Relaxed structures from a DFT study of an adlayer of N(CH3)2 on Mo(321)

They can include metastable forms and reference structures, such as a clean host or a free molecule. Learned potentials proposed many of the starting structures, and made any amorphous part.

A slab (C2H6Mo66N), relaxed in rev-vdW-DF2 with the first 30 atoms held:
75
Lattice="9.9571 0 0 -1.9914 11.1768 0 0 0 25" pbc="T T F"
Mo 0 0 6
Mo 7.966 1.863 6
Mo 5.974 3.726 6
Mo 3.983 5.588 6
Mo 1.991 7.451 6
Mo 0 9.314 6
Mo 2.987 0.532 6.841
Mo 0.996 2.395 6.841
Mo 8.961 4.258 6.841
Mo 6.97 6.121 6.841
Mo 4.978 7.983 6.841
Mo 2.987 9.846 6.841
Mo 5.974 1.065 7.683
Mo 3.983 2.927 7.683
Mo 1.991 4.79 7.683
Mo 0 6.653 7.683
Mo 7.966 8.516 7.683
Mo 5.974 10.379 7.683
Mo 8.961 1.597 8.525
Mo 6.97 3.46 8.525
Mo 4.978 5.322 8.525
Mo 2.987 7.185 8.525
Mo 0.996 9.048 8.525
Mo -0.996 10.911 8.525
Mo 3.983 0.266 9.366
Mo 1.991 2.129 9.366
Mo 0 3.992 9.366
Mo 7.966 5.854 9.366
Mo 5.974 7.717 9.366
Mo 3.983 9.58 9.366
Mo 6.989 0.801 10.212
Mo 5.001 2.658 10.219
Mo 3.009 4.52 10.217
Mo 1.019 6.382 10.219
Mo -0.981 8.24 10.221
Mo 6.988 10.106 10.215
Mo 0.036 1.302 11.067
Mo 8.005 3.167 11.07
Mo 6.017 5.034 11.069
Mo 4.023 6.897 11.07
Mo 2.022 8.754 11.065
Mo 0.039 10.615 11.068
Mo 3.022 1.845 11.901
Mo 1.033 3.707 11.908
Mo -0.958 5.572 11.902
Mo 6.991 7.45 11.917
Mo 4.982 9.321 11.853
Mo 3.023 11.163 11.902
Mo 7.983 0.493 12.776
Mo 5.995 2.373 12.775
Mo 4.009 4.243 12.769
Mo 2.014 6.105 12.777
Mo 0.007 7.956 12.79
Mo 7.969 9.819 12.773
Mo 0.962 1.078 13.473
Mo 8.932 2.952 13.481
Mo 6.95 4.828 13.477
Mo 4.962 6.697 13.459
Mo 2.983 8.553 13.469
Mo 0.964 10.409 13.476
Mo 3.945 1.577 14.217
Mo 1.977 3.423 14.219
Mo -0.025 5.295 14.234
Mo 3.997 10.858 14.233
Mo 7.95 7.139 14.299
Mo 5.975 9.06 14.313
N 7.073 8.18 15.968
H -1.458 9.757 16.012
H 5.676 6.634 16.406
C 7.915 9.142 16.711
C 6.307 7.365 16.933
H 7.292 9.806 17.337
H -1.342 8.602 17.375
H 6.993 6.814 17.602
H 5.658 8.006 17.558

A slab (C4H12Mo66N2), relaxed in rev-vdW-DF2 with the first 30 atoms held:
84
Lattice="9.9571 0 0 -1.9914 11.1768 0 0 0 25" pbc="T T F"
Mo 0 0 6
Mo 7.966 1.863 6
Mo 5.974 3.726 6
Mo 3.983 5.588 6
Mo 1.991 7.451 6
Mo 0 9.314 6
Mo 2.987 0.532 6.841
Mo 0.996 2.395 6.841
Mo 8.961 4.258 6.841
Mo 6.97 6.121 6.841
Mo 4.978 7.983 6.841
Mo 2.987 9.846 6.841
Mo 5.974 1.065 7.683
Mo 3.983 2.927 7.683
Mo 1.991 4.79 7.683
Mo 0 6.653 7.683
Mo 7.966 8.516 7.683
Mo 5.974 10.379 7.683
Mo 8.961 1.597 8.525
Mo 6.97 3.46 8.525
Mo 4.978 5.322 8.525
Mo 2.987 7.185 8.525
Mo 0.996 9.048 8.525
Mo -0.996 10.911 8.525
Mo 3.983 0.266 9.366
Mo 1.991 2.129 9.366
Mo 0 3.992 9.366
Mo 7.966 5.854 9.366
Mo 5.974 7.717 9.366
Mo 3.983 9.58 9.366
Mo 6.989 0.807 10.213
Mo 5.003 2.663 10.222
Mo 3.003 4.52 10.222
Mo 1.015 6.385 10.218
Mo -0.983 8.253 10.216
Mo 6.987 10.113 10.216
Mo 0.04 1.308 11.067
Mo 8.007 3.173 11.071
Mo 6.009 5.034 11.064
Mo 4.023 6.894 11.069
Mo 2.019 8.753 11.063
Mo 0.04 10.617 11.069
Mo 3.023 1.85 11.898
Mo 1.016 3.728 11.918
Mo -0.99 5.6 11.85
Mo 6.987 7.459 11.911
Mo 4.978 9.323 11.85
Mo 3.021 11.168 11.903
Mo 7.982 0.493 12.773
Mo 5.993 2.375 12.777
Mo 3.99 4.231 12.788
Mo 1.99 6.093 12.776
Mo -0.008 7.934 12.79
Mo 7.963 9.817 12.77
Mo 0.974 1.095 13.467
Mo 8.948 2.974 13.459
Mo 6.976 4.846 13.46
Mo 4.959 6.702 13.455
Mo 2.98 8.548 13.459
Mo 0.963 10.408 13.474
Mo 3.944 1.57 14.232
Mo 4.003 10.847 14.235
Mo 1.985 3.4 14.303
Mo 0.005 5.319 14.323
Mo 7.965 7.13 14.305
Mo 5.959 9.063 14.316
N 1.117 4.444 15.98
H 2.539 6.023 16.017
N 7.079 8.187 15.967
H -1.461 9.771 16.003
H -0.277 2.898 16.421
H 5.695 6.633 16.408
C 1.969 5.399 16.719
C 7.916 9.155 16.705
C 0.358 3.627 16.947
C 6.314 7.374 16.934
H 7.291 9.819 17.332
H 2.679 4.855 17.369
H 1.353 6.057 17.361
H -1.336 8.621 17.37
H 1.047 3.074 17.612
H -0.288 4.267 17.577
H 7.002 6.834 17.612
H 5.655 8.013 17.551

A slab (C4H12Mo66N2), relaxed in rev-vdW-DF2 with the first 30 atoms held:
84
Lattice="9.9571 0 0 -1.9914 11.1768 0 0 0 25" pbc="T T F"
Mo 0 0 6
Mo 7.966 1.863 6
Mo 5.974 3.726 6
Mo 3.983 5.588 6
Mo 1.991 7.451 6
Mo 0 9.314 6
Mo 2.987 0.532 6.841
Mo 0.996 2.395 6.841
Mo 8.961 4.258 6.841
Mo 6.97 6.121 6.841
Mo 4.978 7.983 6.841
Mo 2.987 9.846 6.841
Mo 5.974 1.065 7.683
Mo 3.983 2.927 7.683
Mo 1.991 4.79 7.683
Mo 0 6.653 7.683
Mo 7.966 8.516 7.683
Mo 5.974 10.379 7.683
Mo 8.961 1.597 8.525
Mo 6.97 3.46 8.525
Mo 4.978 5.322 8.525
Mo 2.987 7.185 8.525
Mo 0.996 9.048 8.525
Mo -0.996 10.911 8.525
Mo 3.983 0.266 9.366
Mo 1.991 2.129 9.366
Mo 0 3.992 9.366
Mo 7.966 5.854 9.366
Mo 5.974 7.717 9.366
Mo 3.983 9.58 9.366
Mo 6.985 0.796 10.223
Mo 4.996 2.66 10.214
Mo 3.008 4.533 10.213
Mo 1.01 6.384 10.223
Mo -0.978 8.249 10.214
Mo 6.991 10.121 10.213
Mo 0.031 1.304 11.064
Mo 8.009 3.17 11.068
Mo 6.011 5.034 11.068
Mo 4.014 6.893 11.064
Mo 2.035 8.758 11.068
Mo 0.036 10.622 11.068
Mo 4.995 0.003 11.911
Mo 2.991 1.874 11.852
Mo 1.031 3.718 11.897
Mo -0.979 5.591 11.911
Mo 6.973 7.462 11.852
Mo 5.014 9.306 11.897
Mo 7.963 0.498 12.789
Mo 5.977 2.371 12.768
Mo 3.996 4.219 12.778
Mo 1.989 6.087 12.789
Mo 0.003 7.959 12.768
Mo 7.979 9.808 12.778
Mo 0.99 1.102 13.465
Mo 8.939 2.976 13.471
Mo 6.95 4.83 13.452
Mo 4.973 6.691 13.465
Mo 2.964 8.564 13.471
Mo 0.976 10.418 13.452
Mo 1.995 3.408 14.242
Mo 5.977 8.997 14.242
Mo 3.986 1.605 14.309
Mo -0.032 5.28 14.295
Mo 7.968 7.193 14.309
Mo 3.951 10.869 14.295
N 5.079 0.736 15.974
H 6.55 2.268 16
N -0.896 6.324 15.974
H 0.571 7.859 16.001
H 7.625 4.821 16.418
H 1.648 10.413 16.419
C 5.944 1.684 16.707
C -0.032 7.272 16.708
C 8.284 5.528 16.943
C 2.309 11.119 16.944
H 5.336 2.378 17.318
H -0.64 7.963 17.322
H 6.624 1.134 17.385
H 0.651 6.722 17.383
H 3.679 0.6 17.579
H 8.961 4.951 17.602
H 7.661 6.185 17.579
H 2.985 10.541 17.602

A slab (C4H12Mo66N2), relaxed in rev-vdW-DF2 with the first 30 atoms held:
84
Lattice="9.9571 0 0 -1.9914 11.1768 0 0 0 25" pbc="T T F"
Mo 0 0 6
Mo 7.966 1.863 6
Mo 5.974 3.726 6
Mo 3.983 5.588 6
Mo 1.991 7.451 6
Mo 0 9.314 6
Mo 2.987 0.532 6.841
Mo 0.996 2.395 6.841
Mo 8.961 4.258 6.841
Mo 6.97 6.121 6.841
Mo 4.978 7.983 6.841
Mo 2.987 9.846 6.841
Mo 5.974 1.065 7.683
Mo 3.983 2.927 7.683
Mo 1.991 4.79 7.683
Mo 0 6.653 7.683
Mo 7.966 8.516 7.683
Mo 5.974 10.379 7.683
Mo 8.961 1.597 8.525
Mo 6.97 3.46 8.525
Mo 4.978 5.322 8.525
Mo 2.987 7.185 8.525
Mo 0.996 9.048 8.525
Mo -0.996 10.911 8.525
Mo 3.983 0.266 9.366
Mo 1.991 2.129 9.366
Mo 0 3.992 9.366
Mo 7.966 5.854 9.366
Mo 5.974 7.717 9.366
Mo 3.983 9.58 9.366
Mo 6.99 0.809 10.21
Mo 5.002 2.666 10.218
Mo 3.013 4.525 10.215
Mo 1.011 6.383 10.225
Mo -0.985 8.242 10.226
Mo 6.987 10.113 10.212
Mo 0.036 1.3 11.064
Mo 8.008 3.176 11.071
Mo 6.02 5.042 11.074
Mo 4.018 6.897 11.065
Mo 2.017 8.751 11.061
Mo 0.034 10.611 11.069
Mo 4.974 9.329 11.834
Mo 3.022 1.847 11.898
Mo 1.038 3.705 11.89
Mo -0.978 5.598 11.923
Mo 6.968 7.476 11.891
Mo 3.018 11.168 11.893
Mo 7.978 0.489 12.767
Mo 5.996 2.383 12.77
Mo 4.011 4.244 12.773
Mo 2.001 6.09 12.78
Mo -0.018 7.947 12.809
Mo 7.958 9.791 12.786
Mo 0.964 1.079 13.469
Mo 8.944 2.958 13.47
Mo 6.967 4.867 13.476
Mo 4.991 6.713 13.457
Mo 2.977 8.56 13.453
Mo 0.954 10.401 13.468
Mo 3.948 1.567 14.214
Mo 1.98 3.416 14.228
Mo 3.963 10.877 14.214
Mo 0.011 5.247 14.283
Mo 5.97 9.053 14.3
Mo 7.964 7.169 14.47
N -0.721 6.225 16.008
H 0.674 7.83 16.004
N 6.932 8.289 16.037
H -1.584 9.852 16.115
H 7.822 4.721 16.53
H 5.585 6.702 16.471
C 0.262 7.083 16.697
C 7.62 9.377 16.76
C 8.624 5.314 16.993
C 6.027 7.582 16.962
H 1.099 6.473 17.088
H 6.902 10.152 17.089
H 5.207 8.244 17.296
H -0.575 4.616 17.398
H -0.206 7.601 17.554
H 8.117 8.98 17.665
H 8.206 5.883 17.843
H 6.576 7.247 17.861

A slab (C6H18Mo66N3), relaxed in rev-vdW-DF2 with the first 30 atoms held:
93
Lattice="9.9571 0 0 -1.9914 11.1768 0 0 0 25" pbc="T T F"
Mo 0 0 6
Mo 7.966 1.863 6
Mo 5.974 3.726 6
Mo 3.983 5.588 6
Mo 1.991 7.451 6
Mo 0 9.314 6
Mo 2.987 0.532 6.841
Mo 0.996 2.395 6.841
Mo 8.961 4.258 6.841
Mo 6.97 6.121 6.841
Mo 4.978 7.983 6.841
Mo 2.987 9.846 6.841
Mo 5.974 1.065 7.683
Mo 3.983 2.927 7.683
Mo 1.991 4.79 7.683
Mo 0 6.653 7.683
Mo 7.966 8.516 7.683
Mo 5.974 10.379 7.683
Mo 8.961 1.597 8.525
Mo 6.97 3.46 8.525
Mo 4.978 5.322 8.525
Mo 2.987 7.185 8.525
Mo 0.996 9.048 8.525
Mo -0.996 10.911 8.525
Mo 3.983 0.266 9.366
Mo 1.991 2.129 9.366
Mo 0 3.992 9.366
Mo 7.966 5.854 9.366
Mo 5.974 7.717 9.366
Mo 3.983 9.58 9.366
Mo 6.985 0.807 10.219
Mo 4.999 2.665 10.219
Mo 3.002 4.533 10.218
Mo 1.016 6.391 10.219
Mo -0.981 8.258 10.219
Mo 6.99 10.117 10.219
Mo 0.032 1.308 11.063
Mo 8.008 3.17 11.069
Mo 6.006 5.033 11.063
Mo 4.025 6.896 11.069
Mo 2.024 8.758 11.062
Mo 0.042 10.621 11.07
Mo 2.992 1.876 11.848
Mo -0.991 5.601 11.848
Mo 4.983 9.327 11.848
Mo 4.994 0.011 11.912
Mo 1.011 3.737 11.912
Mo 6.986 7.462 11.912
Mo 7.958 0.48 12.789
Mo 5.971 2.366 12.774
Mo 3.975 4.206 12.788
Mo 1.989 6.091 12.774
Mo -0.008 7.932 12.788
Mo 7.962 9.817 12.775
Mo 1.003 1.115 13.451
Mo 8.947 2.976 13.457
Mo 6.977 4.84 13.452
Mo 4.963 6.702 13.457
Mo 2.994 8.566 13.452
Mo 0.981 10.427 13.457
Mo 3.979 1.59 14.325
Mo 2 3.394 14.309
Mo -0.003 5.315 14.325
Mo 7.974 7.12 14.31
Mo 5.969 9.04 14.326
Mo 3.992 10.845 14.309
N 5.114 0.733 15.982
H 6.529 2.317 16.006
N 1.131 4.457 15.982
H 2.546 6.041 16.004
N 7.103 8.181 15.983
H -1.437 9.765 16.003
H -0.249 2.904 16.436
H 5.732 6.623 16.441
H 1.745 10.354 16.433
C 5.957 1.7 16.713
C 1.977 5.423 16.712
C 7.95 9.147 16.711
C 0.379 3.643 16.956
C 6.352 7.369 16.96
C 2.37 11.095 16.955
H 5.337 2.364 17.345
H 1.358 6.085 17.348
H 7.332 9.811 17.347
H 6.668 1.167 17.374
H 2.69 4.889 17.37
H -1.293 8.612 17.367
H 3.705 0.555 17.578
H 1.074 3.101 17.626
H -0.273 4.281 17.583
H 7.048 6.836 17.637
H 5.694 8.007 17.58
H 3.064 10.555 17.628

A slab (C6H18Mo66N3), relaxed in rev-vdW-DF2 with the first 30 atoms held:
93
Lattice="9.9571 0 0 -1.9914 11.1768 0 0 0 25" pbc="T T F"
Mo 0 0 6
Mo 7.966 1.863 6
Mo 5.974 3.726 6
Mo 3.983 5.588 6
Mo 1.991 7.451 6
Mo 0 9.314 6
Mo 2.987 0.532 6.841
Mo 0.996 2.395 6.841
Mo 8.961 4.258 6.841
Mo 6.97 6.121 6.841
Mo 4.978 7.983 6.841
Mo 2.987 9.846 6.841
Mo 5.974 1.065 7.683
Mo 3.983 2.927 7.683
Mo 1.991 4.79 7.683
Mo 0 6.653 7.683
Mo 7.966 8.516 7.683
Mo 5.974 10.379 7.683
Mo 8.961 1.597 8.525
Mo 6.97 3.46 8.525
Mo 4.978 5.322 8.525
Mo 2.987 7.185 8.525
Mo 0.996 9.048 8.525
Mo -0.996 10.911 8.525
Mo 3.983 0.266 9.366
Mo 1.991 2.129 9.366
Mo 0 3.992 9.366
Mo 7.966 5.854 9.366
Mo 5.974 7.717 9.366
Mo 3.983 9.58 9.366
Mo 6.983 0.809 10.214
Mo 4.998 2.669 10.215
Mo 3.011 4.537 10.211
Mo 1.011 6.389 10.227
Mo -0.984 8.246 10.226
Mo 6.989 10.118 10.214
Mo 0.027 1.299 11.059
Mo 8.009 3.175 11.07
Mo 6.018 5.042 11.072
Mo 4.02 6.898 11.064
Mo 2.022 8.757 11.061
Mo 0.035 10.616 11.07
Mo 2.989 1.875 11.845
Mo 4.976 9.331 11.83
Mo 4.99 0.011 11.903
Mo 1.035 3.712 11.883
Mo -0.98 5.601 11.92
Mo 6.969 7.478 11.89
Mo 7.949 0.478 12.779
Mo 5.974 2.377 12.763
Mo 4.002 4.222 12.775
Mo 1.997 6.084 12.776
Mo -0.018 7.948 12.807
Mo 7.954 9.79 12.788
Mo 2.987 8.577 13.448
Mo 0.968 10.42 13.449
Mo 0.989 1.093 13.453
Mo 8.943 2.964 13.464
Mo 6.967 4.862 13.47
Mo 4.994 6.714 13.457
Mo 2.012 3.392 14.243
Mo 3.966 1.612 14.309
Mo 0.008 5.243 14.278
Mo 5.969 9.043 14.308
Mo 3.959 10.868 14.288
Mo 7.979 7.159 14.473
N 5.086 0.747 15.966
H 6.518 2.313 15.985
N -0.707 6.218 16.015
H 0.717 7.792 15.999
N 6.964 8.304 16.041
H -1.547 9.861 16.088
H 1.696 10.389 16.416
H 7.813 4.74 16.54
H 5.62 6.725 16.507
C 5.938 1.707 16.695
C 0.288 7.063 16.701
C 7.666 9.393 16.748
C 2.335 11.117 16.939
C 8.631 5.313 17
C 6.071 7.608 16.985
H 1.111 6.441 17.103
H 6.954 10.174 17.079
H 5.324 2.38 17.324
H 5.255 8.276 17.322
H 6.643 1.168 17.357
H -0.579 4.597 17.393
H -0.175 7.601 17.549
H 3.684 0.584 17.57
H 8.173 9.002 17.65
H 3.024 10.563 17.605
H 8.231 5.884 17.858
H 6.63 7.283 17.881

A slab (C6H18Mo66N3), relaxed in rev-vdW-DF2 with the first 30 atoms held:
93
Lattice="9.9571 0 0 -1.9914 11.1768 0 0 0 25" pbc="T T F"
Mo 0 0 6
Mo 7.966 1.863 6
Mo 5.974 3.726 6
Mo 3.983 5.588 6
Mo 1.991 7.451 6
Mo 0 9.314 6
Mo 2.987 0.532 6.841
Mo 0.996 2.395 6.841
Mo 8.961 4.258 6.841
Mo 6.97 6.121 6.841
Mo 4.978 7.983 6.841
Mo 2.987 9.846 6.841
Mo 5.974 1.065 7.683
Mo 3.983 2.927 7.683
Mo 1.991 4.79 7.683
Mo 0 6.653 7.683
Mo 7.966 8.516 7.683
Mo 5.974 10.379 7.683
Mo 8.961 1.597 8.525
Mo 6.97 3.46 8.525
Mo 4.978 5.322 8.525
Mo 2.987 7.185 8.525
Mo 0.996 9.048 8.525
Mo -0.996 10.911 8.525
Mo 3.983 0.266 9.366
Mo 1.991 2.129 9.366
Mo 0 3.992 9.366
Mo 7.966 5.854 9.366
Mo 5.974 7.717 9.366
Mo 3.983 9.58 9.366
Mo 6.988 0.804 10.213
Mo 5.001 2.677 10.212
Mo 3.005 4.528 10.223
Mo 1.018 6.39 10.214
Mo -0.983 8.258 10.22
Mo 6.98 10.112 10.226
Mo 0.039 1.304 11.068
Mo 8.004 3.169 11.065
Mo 6.009 5.039 11.065
Mo 4.03 6.902 11.075
Mo 2.023 8.758 11.064
Mo 0.027 10.615 11.062
Mo 4.973 0.018 11.831
Mo -0.986 5.595 11.835
Mo 3.018 1.858 11.891
Mo 1.016 3.729 11.908
Mo 6.983 7.468 11.919
Mo 4.973 9.341 11.889
Mo 7.956 0.479 12.782
Mo 5.985 2.354 12.767
Mo 3.986 4.231 12.786
Mo 1.996 6.095 12.771
Mo -0.004 7.93 12.778
Mo 7.939 9.807 12.806
Mo 0.967 1.103 13.464
Mo 8.95 2.968 13.451
Mo 6.979 4.834 13.453
Mo 4.971 6.734 13.471
Mo 2.999 8.574 13.452
Mo 0.982 10.417 13.451
Mo 3.958 1.557 14.228
Mo 1.978 3.403 14.299
Mo 0.022 5.305 14.315
Mo 7.987 7.099 14.285
Mo 3.982 10.908 14.298
Mo 5.964 9.041 14.473
N 1.135 4.462 15.986
H 2.582 6.014 15.993
N 7.235 8.078 16.006
H -1.316 9.672 16.036
N 4.966 10.191 16.045
H 8.434 0.54 16.068
H -0.281 2.948 16.451
H 5.817 6.567 16.493
H 3.598 8.64 16.531
C 7.674 0.105 16.734
C 2.004 5.412 16.708
C 8.211 8.926 16.718
H 6.975 0.909 17.04
C 0.375 3.664 16.967
C 6.607 7.162 16.975
C 4.069 9.517 17
H -0.92 8.308 17.121
H 1.401 6.091 17.343
H 3.268 10.201 17.341
H 2.709 4.866 17.364
H 7.359 6.463 17.392
H 1.063 3.099 17.624
H -0.25 4.318 17.605
H 7.732 9.443 17.569
H 6.176 10.902 17.648
H 6.168 7.724 17.82
H 4.63 9.186 17.894

A slab (C6H18Mo66N3), relaxed in rev-vdW-DF2 with the first 30 atoms held:
93
Lattice="9.9571 0 0 -1.9914 11.1768 0 0 0 25" pbc="T T F"
Mo 0 0 6
Mo 7.966 1.863 6
Mo 5.974 3.726 6
Mo 3.983 5.588 6
Mo 1.991 7.451 6
Mo 0 9.314 6
Mo 2.987 0.532 6.841
Mo 0.996 2.395 6.841
Mo 8.961 4.258 6.841
Mo 6.97 6.121 6.841
Mo 4.978 7.983 6.841
Mo 2.987 9.846 6.841
Mo 5.974 1.065 7.683
Mo 3.983 2.927 7.683
Mo 1.991 4.79 7.683
Mo 0 6.653 7.683
Mo 7.966 8.516 7.683
Mo 5.974 10.379 7.683
Mo 8.961 1.597 8.525
Mo 6.97 3.46 8.525
Mo 4.978 5.322 8.525
Mo 2.987 7.185 8.525
Mo 0.996 9.048 8.525
Mo -0.996 10.911 8.525
Mo 3.983 0.266 9.366
Mo 1.991 2.129 9.366
Mo 0 3.992 9.366
Mo 7.966 5.854 9.366
Mo 5.974 7.717 9.366
Mo 3.983 9.58 9.366
Mo 6.988 0.805 10.213
Mo 5.001 2.677 10.213
Mo 3.006 4.528 10.223
Mo 1.018 6.39 10.215
Mo -0.983 8.258 10.219
Mo 6.98 10.112 10.225
Mo 0.038 1.304 11.068
Mo 8.004 3.169 11.066
Mo 6.009 5.039 11.066
Mo 4.03 6.902 11.075
Mo 2.023 8.758 11.063
Mo 0.027 10.615 11.061
Mo 4.972 0.018 11.832
Mo -0.986 5.595 11.836
Mo 3.018 1.859 11.89
Mo 1.016 3.73 11.908
Mo 6.983 7.469 11.919
Mo 4.972 9.342 11.888
Mo 7.957 0.479 12.782
Mo 5.986 2.355 12.767
Mo 3.986 4.232 12.786
Mo 1.996 6.095 12.772
Mo -0.006 7.93 12.778
Mo 7.939 9.809 12.804
Mo 0.967 1.103 13.463
Mo 8.951 2.969 13.453
Mo 6.979 4.835 13.454
Mo 4.973 6.734 13.473
Mo 2.997 8.573 13.451
Mo 0.981 10.418 13.451
Mo 3.957 1.558 14.228
Mo 1.979 3.405 14.299
Mo 0.022 5.305 14.316
Mo 7.99 7.103 14.285
Mo 3.979 10.908 14.297
Mo 5.962 9.041 14.472
N 1.134 4.459 15.988
H 2.566 6.025 15.996
N 7.254 8.102 16.003
H -1.331 9.725 15.992
N 4.94 10.168 16.046
H 8.378 0.545 16.101
H -0.267 2.931 16.45
H 5.868 6.574 16.526
H 3.596 8.588 16.499
C 1.997 5.414 16.711
C 8.225 8.976 16.689
C 7.623 0.087 16.756
C 0.382 3.653 16.967
C 6.651 7.19 16.992
C 4.041 9.471 16.982
H 6.907 0.872 17.068
H -0.885 8.38 17.081
H 3.222 10.136 17.316
H 2.709 4.871 17.361
H 1.391 6.085 17.351
H 7.419 6.512 17.413
H 7.75 9.492 17.544
H 1.076 3.093 17.623
H -0.25 4.299 17.607
H 6.126 10.879 17.667
H 6.21 7.758 17.832
H 4.594 9.143 17.882

A slab (C8H24Mo66N4), relaxed in rev-vdW-DF2 with the first 30 atoms held:
102
Lattice="9.9571 0 0 -1.9914 11.1768 0 0 0 25" pbc="T T F"
Mo 0 0 6
Mo 7.966 1.863 6
Mo 5.974 3.726 6
Mo 3.983 5.588 6
Mo 1.991 7.451 6
Mo 0 9.314 6
Mo 2.987 0.532 6.841
Mo 0.996 2.395 6.841
Mo 8.961 4.258 6.841
Mo 6.97 6.121 6.841
Mo 4.978 7.983 6.841
Mo 2.987 9.846 6.841
Mo 5.974 1.065 7.683
Mo 3.983 2.927 7.683
Mo 1.991 4.79 7.683
Mo 0 6.653 7.683
Mo 7.966 8.516 7.683
Mo 5.974 10.379 7.683
Mo 8.961 1.597 8.525
Mo 6.97 3.46 8.525
Mo 4.978 5.322 8.525
Mo 2.987 7.185 8.525
Mo 0.996 9.048 8.525
Mo -0.996 10.911 8.525
Mo 3.983 0.266 9.366
Mo 1.991 2.129 9.366
Mo 0 3.992 9.366
Mo 7.966 5.854 9.366
Mo 5.974 7.717 9.366
Mo 3.983 9.58 9.366
Mo 6.984 0.814 10.219
Mo 4.992 2.667 10.225
Mo 3.01 4.534 10.211
Mo 1.01 6.402 10.219
Mo -0.982 8.255 10.225
Mo 6.992 10.122 10.211
Mo 0.034 1.305 11.06
Mo 7.997 3.172 11.064
Mo 6.017 5.035 11.076
Mo 4.017 6.893 11.06
Mo 2.023 8.761 11.064
Mo 0.042 10.624 11.076
Mo 0.996 3.739 11.814
Mo 4.978 9.328 11.814
Mo 4.988 0.02 11.914
Mo 2.985 1.891 11.885
Mo -0.986 5.609 11.914
Mo 6.967 7.48 11.885
Mo 7.958 0.475 12.765
Mo 5.951 2.364 12.805
Mo 3.977 4.204 12.783
Mo 1.983 6.063 12.765
Mo -0.024 7.952 12.805
Mo 7.959 9.793 12.783
Mo 1.014 1.123 13.45
Mo 8.963 2.973 13.441
Mo 4.997 6.711 13.45
Mo 2.988 8.562 13.441
Mo 6.958 4.862 13.467
Mo 0.984 10.451 13.467
Mo 2.002 3.437 14.303
Mo 0.007 5.238 14.271
Mo 5.985 9.026 14.303
Mo 3.989 10.826 14.27
Mo 3.987 1.582 14.475
Mo 7.97 7.17 14.475
N 5.242 0.61 16.012
H 6.663 2.186 16.044
H 4.475 4.295 16.042
N -0.732 6.199 16.012
H 0.686 7.777 16.042
H -1.501 9.883 16.044
N 3.012 2.758 16.053
N 6.993 8.345 16.053
H 7.795 4.7 16.486
H 1.817 10.29 16.485
H 1.659 1.205 16.573
H 5.641 6.792 16.572
C 6.223 1.445 16.727
C 3.736 3.852 16.726
C 0.248 7.036 16.726
C 7.716 9.44 16.727
C 2.131 2.089 17.026
H 3.039 4.651 17.048
C 8.59 5.282 16.974
C 6.112 7.676 17.026
H 7.018 10.239 17.048
C 2.615 10.869 16.974
H 7.043 0.819 17.132
H 1.069 6.412 17.131
H 1.329 2.772 17.37
H -0.622 4.572 17.385
H 5.309 8.359 17.368
H 3.358 10.157 17.382
H 5.748 1.968 17.578
H 4.254 3.477 17.629
H -0.228 7.558 17.577
H 8.231 9.066 17.631
H 4.175 0.25 17.825
H 8.157 5.84 17.825
H 2.704 1.773 17.919
H 6.684 7.361 17.919

A slab (C8H24Mo66N4), relaxed in rev-vdW-DF2 with the first 30 atoms held:
102
Lattice="9.9571 0 0 -1.9914 11.1768 0 0 0 25" pbc="T T F"
Mo 0 0 6
Mo 7.966 1.863 6
Mo 5.974 3.726 6
Mo 3.983 5.588 6
Mo 1.991 7.451 6
Mo 0 9.314 6
Mo 2.987 0.532 6.841
Mo 0.996 2.395 6.841
Mo 8.961 4.258 6.841
Mo 6.97 6.121 6.841
Mo 4.978 7.983 6.841
Mo 2.987 9.846 6.841
Mo 5.974 1.065 7.683
Mo 3.983 2.927 7.683
Mo 1.991 4.79 7.683
Mo 0 6.653 7.683
Mo 7.966 8.516 7.683
Mo 5.974 10.379 7.683
Mo 8.961 1.597 8.525
Mo 6.97 3.46 8.525
Mo 4.978 5.322 8.525
Mo 2.987 7.185 8.525
Mo 0.996 9.048 8.525
Mo -0.996 10.911 8.525
Mo 3.983 0.266 9.366
Mo 1.991 2.129 9.366
Mo 0 3.992 9.366
Mo 7.966 5.854 9.366
Mo 5.974 7.717 9.366
Mo 3.983 9.58 9.366
Mo 6.984 0.814 10.219
Mo 4.993 2.667 10.226
Mo 3.01 4.534 10.211
Mo 1.01 6.403 10.219
Mo -0.982 8.255 10.226
Mo 6.993 10.122 10.212
Mo 0.034 1.305 11.06
Mo 7.997 3.173 11.064
Mo 6.017 5.036 11.075
Mo 4.016 6.893 11.06
Mo 2.023 8.761 11.064
Mo 0.043 10.624 11.076
Mo 0.996 3.739 11.814
Mo 4.979 9.327 11.815
Mo 4.988 0.021 11.914
Mo 2.985 1.892 11.884
Mo -0.986 5.609 11.914
Mo 6.967 7.48 11.885
Mo 7.958 0.475 12.764
Mo 5.952 2.365 12.803
Mo 3.978 4.204 12.784
Mo 1.984 6.064 12.765
Mo -0.023 7.954 12.804
Mo 7.961 9.792 12.785
Mo 1.014 1.122 13.449
Mo 8.964 2.974 13.441
Mo 4.997 6.71 13.45
Mo 2.988 8.563 13.442
Mo 6.96 4.864 13.468
Mo 0.986 10.452 13.468
Mo 2.004 3.438 14.303
Mo 0.01 5.241 14.271
Mo 5.985 9.025 14.303
Mo 3.992 10.829 14.271
Mo 3.987 1.582 14.475
Mo 7.97 7.168 14.475
N 5.272 0.64 16.007
H 6.688 2.221 15.987
N -0.709 6.221 16.009
H 0.714 7.797 16.006
N 2.992 2.736 16.056
H 4.454 4.275 16.083
N 6.978 8.327 16.055
H -1.516 9.863 16.071
H 1.637 1.174 16.54
H 7.816 4.735 16.521
H 5.624 6.767 16.548
H 1.853 10.332 16.533
C 6.264 1.49 16.69
C 0.28 7.065 16.703
C 7.694 9.416 16.744
C 3.707 3.823 16.752
C 2.097 2.057 17.009
C 8.624 5.317 16.99
C 6.091 7.647 17.015
C 2.661 10.918 16.996
H 7.094 0.873 17.089
H 3.005 4.617 17.076
H 1.103 6.444 17.108
H 6.994 10.213 17.065
H 1.286 2.733 17.342
H -0.586 4.606 17.395
H 5.285 8.325 17.358
H 3.41 10.211 17.404
H 5.804 2.025 17.542
H -0.186 7.6 17.552
H 8.201 9.035 17.65
H 4.214 3.437 17.656
H 4.239 0.316 17.845
H 8.209 5.885 17.842
H 2.653 1.736 17.909
H 6.656 7.322 17.908
